Relaxed structures from a DFT study of interstitial H near the interface of amorphous HfO2 on amorphous InGaZn4O7

They can include metastable forms and reference structures, such as a clean host or a free molecule. Learned potentials proposed many of the starting structures, and made any amorphous part.

A periodic cell (Ga22HHf80In22O314Zn88, charge -1), relaxed in HSE06:
527
Lattice="11 11 0 -11 11 0 0 0 26.5684" pbc="T T T"
O -6.593 8.628 0.082
O 4.451 8.629 0.113
O -0.035 7.136 0.545
O 2.983 6.511 0.612
O 2.965 17.48 0.638
O -0.051 18.079 0.564
O -1.248 20.448 0.748
In 1.478 2.571 0.842
O -4.216 8.986 0.886
O 6.84 9.039 0.93
O -1.283 9.504 0.878
In 1.475 13.512 0.85
Zn 0.154 10.798 1.036
Zn -3.661 7.117 1.098
Zn -3.655 18.142 1.091
Zn 0.106 21.844 1.068
O -4.821 5.561 1.293
O -4.831 16.571 1.299
Zn -8.144 8.397 1.355
Zn 2.877 8.402 1.356
O -9.147 9.997 1.423
O 1.872 9.986 1.443
Zn -5.119 12.816 1.428
Zn 5.843 12.862 1.446
O 1.358 4.542 1.457
O -5.844 11 1.481
O 5.147 11.019 1.5
O 1.329 15.471 1.468
In -3.012 10.524 1.553
In 8.053 10.601 1.631
O -0.135 1.741 1.945
Zn 4.408 6.023 1.936
Zn 4.407 16.961 1.947
O -0.15 12.587 2.012
Zn -7.696 11.089 2.138
Zn -0.824 7.921 2.185
Zn 3.315 11.078 2.17
O 7.681 12.614 2.24
Zn -0.838 18.979 2.174
O -3.203 12.444 2.269
Zn -5.463 9.201 2.454
Zn 5.562 9.199 2.456
O -8.391 12.883 2.474
O 2.599 12.867 2.493
O 5.265 14.359 2.537
O -5.637 14.264 2.58
Ga -1.743 2.407 2.715
O -2.131 4.185 2.655
Zn -4.11 4.355 2.688
O -2.128 15.117 2.683
Zn -4.105 15.392 2.694
O -2.576 7.266 2.78
O -6.738 7.825 2.776
O 4.255 7.855 2.803
H 9.534 10.931 2.76
Ga -1.715 13.361 2.756
O -2.568 18.216 2.77
Zn 1.469 5.204 3.224
Zn 1.491 16.15 3.226
O 3.455 5.481 3.623
O 7.006 9.947 3.612
O -3.949 9.973 3.557
Zn 0.925 1.874 3.71
O 0.098 6.518 3.667
Zn 0.964 12.839 3.724
In -7.295 14.227 3.734
O 3.442 16.475 3.652
In 3.699 14.221 3.775
O 0.126 17.381 3.761
O -0.734 9.171 3.927
O -7.011 10.528 3.966
O 3.952 10.59 4.023
O -0.719 19.988 3.975
In -1.984 5.707 4.119
In -1.961 16.681 4.13
O 1.711 3.562 4.427
Zn 8.188 8.595 4.353
Zn -2.808 8.652 4.386
Zn 9.887 10.916 4.441
Zn -5.24 11.222 4.392
Zn 5.754 11.211 4.416
O -1.066 1.953 4.451
Ga 3.698 7.155 4.481
O -1.063 12.873 4.492
O 1.714 14.511 4.472
Ga 3.719 18.164 4.463
O -3.944 4.885 4.616
O 2.196 8.34 4.621
O -3.939 15.871 4.619
O 2.214 19.32 4.637
Zn -0.884 10.937 4.722
Ga 0.399 7.945 4.793
Ga 0.438 18.843 4.836
O -6.023 13.074 5.035
O 5.01 13.082 5.034
O -9.698 11.334 5.058
O 1.254 11.302 5.112
Ga 2.718 10.039 5.196
Ga -8.282 10.052 5.151
Zn -4.68 14.37 5.496
Zn 6.346 14.38 5.504
O -2.751 7.198 5.665
O -5.951 7.423 5.679
O 5.037 7.42 5.686
O -2.766 18.174 5.677
Zn 0.987 4.645 5.936
O -1.004 4.962 5.863
Zn 0.953 15.645 5.937
O -1.04 15.921 5.899
Zn -1.468 3.052 6.06
Zn -4.503 6.153 6.081
O -2.103 10.457 6.137
O 8.925 10.519 6.079
Zn -1.483 14.027 6.107
Zn -4.508 17.146 6.071
O 2.239 6.016 6.443
O -4.996 10.868 6.374
O 6.002 10.869 6.405
O 2.205 16.982 6.49
Ga 1.157 1.313 6.626
O 0.035 7.939 6.583
O 0.043 18.895 6.624
Ga 1.171 12.334 6.67
O -3.274 13.427 6.749
Zn -5.673 9.009 6.771
Zn 5.346 9.001 6.774
Zn -6.372 12.29 6.77
Zn 4.654 12.316 6.775
O 7.738 13.447 6.752
O 0.402 2.944 6.928
O -7.651 9.637 6.861
O 3.32 9.562 6.895
Ga 7.678 11.536 6.94
O -5.658 15.536 6.902
O 5.34 15.526 6.908
Ga -3.342 11.522 6.957
O 0.396 13.947 6.955
In -1.564 6.559 7.316
In -1.579 17.551 7.333
Zn -0.858 20.569 7.282
Zn -0.855 9.564 7.368
O -8.183 12.196 7.439
O 2.839 12.159 7.428
Zn 3.668 5.27 7.507
Zn 3.666 16.254 7.511
Zn 1.892 7.551 7.648
O -10.798 11.199 7.742
Zn 1.843 18.489 7.707
O 0.165 11.233 7.752
O -3.386 5.535 8.001
O -3.382 16.52 8.029
O -4.68 8.35 8.369
O 6.326 8.346 8.375
In -4.438 14.663 8.431
In 6.575 14.665 8.431
Ga 2.65 10.442 8.479
Ga -8.355 10.453 8.458
O -5.762 13.023 8.497
O 5.237 13.029 8.51
Zn 0.628 3.878 8.708
O -0.334 5.574 8.734
O 7.705 11.266 8.747
Zn 0.634 14.891 8.731
O -1.627 19.415 8.729
O -1.628 8.388 8.76
O -3.307 11.26 8.763
O -0.326 16.586 8.752
O 2.587 4.13 8.946
O 3.502 6.876 8.902
O 1.486 9.035 8.878
O 3.509 17.86 8.908
O 1.527 20.018 8.893
O 2.594 15.116 8.964
Zn -7.695 13.337 9.209
Zn 3.315 13.333 9.227
Ga 0.259 0.905 9.447
Zn -6.393 8.355 9.48
Zn 4.618 8.352 9.487
Ga 0.254 11.912 9.468
In -4.279 6.463 9.62
O 4.191 10.249 9.609
O -6.811 10.253 9.6
Zn -5.271 11.539 9.617
Zn 5.742 11.533 9.606
In -4.28 17.457 9.636
O -0.314 2.57 9.809
In -3.319 9.342 9.81
In 7.694 9.345 9.795
O -0.31 13.579 9.828
O -8.953 11.742 9.856
O 2.05 11.747 9.853
O -5.65 15.886 10.053
O 5.365 15.884 10.057
In -0.084 19.93 10.25
In -0.082 8.928 10.287
O -0.876 10.862 10.405
O 10.126 10.863 10.393
Zn 8.265 12.348 10.428
Zn -2.752 12.352 10.442
O -3.637 14.119 10.411
O 7.372 14.114 10.405
In 3.307 5.49 10.475
Ga -0.739 5.916 10.464
In 3.322 16.484 10.485
Ga -0.738 16.92 10.483
O -2.584 6.115 10.885
O -4.95 7.986 10.87
O 6.05 7.984 10.877
O -2.583 17.116 10.897
O -6.927 13.083 11.044
O 0.493 7.124 11.09
O -4.105 10.984 11.098
O 6.902 10.981 11.085
O 4.078 13.078 11.059
O 0.489 18.14 11.088
Zn -5.432 14.336 11.372
Zn 5.579 14.33 11.374
O -2.086 8.865 11.493
In -7.669 10.973 11.533
In 3.336 10.974 11.543
O -2.083 19.863 11.481
Zn -2.583 4.264 11.636
Zn -2.586 15.263 11.642
O -0.585 4.548 11.709
O -0.584 15.553 11.726
Zn -0.236 2.619 11.766
Zn -0.24 13.624 11.783
O -9.395 9.812 11.961
O 1.605 9.805 11.952
O 2.293 4.6 12.096
O 3.704 6.903 12.095
O 2.295 15.599 12.102
O 3.702 17.905 12.096
Zn 2.046 7.952 12.172
Zn -1.586 10.612 12.248
Zn 9.428 10.605 12.239
Zn 2.04 18.956 12.167
O -1.924 12.594 12.301
O 9.081 12.589 12.294
Zn -8.251 13.667 12.403
Zn 2.75 13.668 12.41
Zn -2.705 7.382 12.551
Ga -5.842 7.947 12.585
Ga 5.158 7.945 12.59
O -6.289 9.736 12.595
O 4.716 9.736 12.597
Zn -2.704 18.39 12.555
Zn -4.633 10.785 12.948
Zn 6.377 10.781 12.938
O 1.02 1.839 12.974
O 1.021 12.835 12.979
Zn 0.548 5.45 13.072
Zn 0.556 16.449 13.084
O -5.856 15.011 13.176
O 5.145 15.01 13.175
O -4.462 7.029 13.431
O 6.539 7.029 13.436
O -7.272 11.941 13.459
O 3.723 11.937 13.468
O -2.822 4.098 13.561
Zn 3.48 5.112 13.631
O -2.822 15.099 13.567
Zn 3.484 16.113 13.635
Zn -9.949 10.859 13.693
Zn 1.05 10.858 13.697
O 1.389 7.121 13.787
O -4.459 12.618 13.789
O 6.541 12.616 13.781
O 1.391 18.122 13.787
O -1.451 6.658 13.886
O -0.798 9.971 13.884
Ga -2.731 13.272 13.871
Ga 8.271 13.268 13.86
O -1.453 17.662 13.891
O -0.799 20.97 13.882
Zn -4.511 5.084 13.984
Zn -4.513 16.085 13.987
Zn -0.257 8.12 14.341
O -3.83 9.596 14.29
O 7.171 9.595 14.287
Zn -0.254 19.121 14.34
O 2.953 3.199 14.407
O 2.956 14.197 14.411
O -0.073 4.268 14.639
Zn -6.927 10.265 14.611
Zn 4.076 10.263 14.617
O -0.072 15.267 14.644
O -6.484 8.206 14.734
O 4.514 8.206 14.734
Hf -6.194 13.238 14.681
Hf 4.809 13.236 14.681
O -8.812 9.726 14.907
O 2.186 9.726 14.906
Hf 1.132 2.69 14.981
Hf 1.133 13.689 14.986
O -1.693 12.531 15.19
O 9.303 12.531 15.186
Hf -1.72 5.26 15.355
O 3.104 5.758 15.448
Hf 2.576 7.715 15.431
Hf -2.256 10.329 15.381
Hf 8.744 10.33 15.379
Hf -1.721 16.261 15.356
O 3.104 16.758 15.449
Hf 2.578 18.716 15.431
Hf -4.491 7.849 15.533
Hf 6.51 7.849 15.535
O -3.73 5.897 15.617
O -10.026 11.856 15.591
O 0.975 11.857 15.598
O -3.73 16.896 15.62
O -6.229 11.695 16.023
O 4.774 11.697 16.026
O -5.897 14.772 16.041
O 5.106 14.772 16.041
O -2.524 8.349 16.113
O -2.527 19.351 16.115
O -2.803 3.766 16.238
O 0.646 7.949 16.166
O -2.803 14.764 16.241
O 0.647 18.951 16.165
O -3.464 11.469 16.547
O 7.538 11.468 16.549
O -0.75 10 16.626
O -0.75 21.001 16.625
O 1.825 3.311 16.805
O 1.825 14.312 16.808
Hf -9.692 10.279 16.866
Hf 1.309 10.279 16.87
O -5.606 6.577 17.02
O 5.394 6.579 17.02
O -5.124 9.108 17.01
O 5.874 9.11 17.01
Hf 3.385 4.621 17.122
O -1.175 6.032 17.133
Hf 3.385 15.623 17.124
O -1.175 17.033 17.134
O -8.098 8.768 17.201
O 2.901 8.769 17.2
Hf -2.269 13.071 17.234
Hf 8.731 13.072 17.23
Hf -4.401 4.717 17.378
Hf -4.4 15.718 17.382
Hf -0.902 8.041 17.47
Hf -0.902 19.042 17.469
Hf -5.149 11.075 17.667
Hf 5.853 11.076 17.67
O -0.748 3.512 18.053
O -9.058 11.704 18.07
O 1.942 11.703 18.077
O -0.75 14.513 18.061
Hf -6.522 7.928 18.193
Hf 4.479 7.931 18.191
O -0.844 1.037 18.295
O 2.982 6.221 18.306
O -0.843 12.036 18.295
O -3.755 13.865 18.336
O 7.247 13.865 18.334
O 2.983 17.221 18.307
Hf 0.908 2.305 18.514
Hf 0.908 13.307 18.514
O -6.114 15.262 18.497
O 4.888 15.262 18.496
O 0.323 9.402 18.649
O 0.322 20.401 18.649
O -3.312 5.809 18.745
O -3.312 16.806 18.745
O -2.251 8.669 18.915
O -2.249 19.669 18.916
O -6.256 9.879 18.968
O 4.738 9.883 18.968
O -3.494 11.298 19.004
O 7.505 11.295 19.008
O 2.328 3.797 19.199
Hf -1.442 5.091 19.188
O -5.912 12.484 19.206
O 5.093 12.487 19.209
O 2.328 14.799 19.203
Hf -1.441 16.099 19.192
O 0.32 6.872 19.335
O 0.317 17.866 19.333
Hf -1.633 10.605 19.57
Hf 9.37 10.605 19.569
O -5.354 7.424 19.832
O 5.651 7.434 19.829
Hf 1.862 5.678 20.07
Hf -6.812 14.222 20.087
Hf 4.191 14.227 20.089
Hf 1.86 16.679 20.074
Hf -3.33 7.681 20.291
Hf 7.673 7.692 20.3
Hf -3.787 12.985 20.321
Hf 7.215 12.983 20.323
O -2.335 3.625 20.37
Hf 1.076 8.762 20.367
O -2.342 14.633 20.377
Hf 1.081 19.765 20.367
O 0.642 1.994 20.517
O 0.638 12.997 20.517
O 2.778 7.572 20.592
O -8.596 10.308 20.553
O 2.403 10.304 20.568
Hf -6.639 10.966 20.555
Hf 4.36 10.972 20.556
O 2.78 18.571 20.592
O -0.041 4.675 20.718
O -0.043 15.672 20.724
O -2.007 12.123 20.842
O 8.994 12.116 20.846
O -1.999 6.399 20.919
O -1.999 17.406 20.924
O -0.113 10.338 21.052
O -5.101 14.412 21.101
O 5.903 14.413 21.101
O -0.109 21.337 21.055
O 3.57 4.986 21.176
O -7.661 12.658 21.187
O 3.334 12.663 21.178
O 3.575 15.99 21.178
O -2.636 9.513 21.281
O 8.36 9.513 21.277
O -4.833 11.514 21.42
O 6.163 11.519 21.43
Hf -0.976 2.729 21.571
Hf -0.98 13.736 21.568
Hf -6.301 7.388 21.666
Hf 4.702 7.397 21.661
Hf -9.41 11.7 21.844
Hf 1.585 11.707 21.836
O -6.272 9.442 21.888
O 4.72 9.453 21.895
O -4.276 7.982 22.149
O -0.032 7.99 22.065
O -0.032 18.997 22.061
O 6.715 7.995 22.157
O 1.417 5.957 22.3
O 1.416 16.959 22.298
Hf -0.759 5.893 22.449
Hf -0.757 16.894 22.46
O -5.249 5.885 22.628
O 5.744 5.888 22.617
O -3.146 13.537 22.65
O 7.863 13.54 22.649
Hf -4.385 10.037 22.703
Hf 6.596 10.048 22.727
Hf -1.099 9.864 22.849
Hf -1.121 20.859 22.837
O -0.146 1.164 22.935
O -0.148 12.162 22.937
O 1.755 3.281 22.976
O -9.297 9.731 23.003
O 1.635 9.732 23.013
O 1.749 14.278 22.977
Hf -4.447 15.08 22.958
Hf 6.554 15.072 22.961
Hf 2.975 4.7 23.132
Hf 2.97 15.702 23.133
O -0.685 3.952 23.183
O -0.691 14.947 23.19
O 3.573 7.302 23.342
O -2.71 5.499 23.42
O -2.719 16.495 23.416
O 3.564 18.271 23.351
Hf 1.542 7.717 23.468
O -2.702 10.892 23.542
O 8.293 10.896 23.549
Hf 1.532 18.729 23.471
O -6.365 14.496 23.623
O 4.632 14.491 23.618
O -2.152 8.28 23.783
O -8.651 12.014 23.791
O 2.362 12.004 23.777
O -2.167 19.281 23.783
Hf -3.874 7.082 24.087
Hf -3.87 18.085 24.087
O -5.257 11.604 24.216
O 5.759 11.601 24.235
Hf 0.566 2.466 24.488
O -0.029 6.731 24.477
O -4.916 8.902 24.478
O 6.063 8.896 24.5
Hf 0.556 13.473 24.486
O -0.03 17.707 24.463
Hf -3.236 12.513 24.634
O -0.204 9.671 24.74
Hf 7.775 12.512 24.657
O -0.172 20.625 24.676
O 2.478 5.71 24.839
Hf -6.931 12.898 24.843
Hf 4.068 12.895 24.844
Zn -1.834 4.145 24.881
O -3.803 14.585 24.948
O 7.201 14.585 24.948
Zn -1.847 15.142 24.884
O 2.47 16.672 24.859
Hf -9.148 10.438 25.014
Hf 1.86 10.445 25.004
O -1.438 2.121 25.087
O -1.449 13.104 25.085
O -5.389 6.126 25.229
O 5.61 6.118 25.226
O 2.174 8.427 25.278
O 2.156 19.407 25.288
Hf 3.946 7.193 25.439
Hf -7.084 7.155 25.454
O 2.421 2.914 25.599
Hf -1.144 8.107 25.644
O 2.41 13.896 25.602
O 0.023 4.12 25.73
O -7.316 11.037 25.731
O 3.692 11.03 25.729
O -0.001 15.098 25.74
Hf -1.138 19.1 25.652
O -2.8 7.006 25.902
O -2.807 17.999 25.898
O 0.817 0.887 26.029
Hf -5.423 10.197 26.032
O 0.822 11.89 26.042
Hf 5.61 10.213 26.073
Zn -5.075 15.414 26.246
Zn 5.935 15.414 26.245
O -3.692 11.383 26.285
O 7.346 11.386 26.308
O 5.127 13.618 26.347
Hf 1.114 5.671 26.384
O -5.867 13.613 26.356
Hf 1.101 16.635 26.404
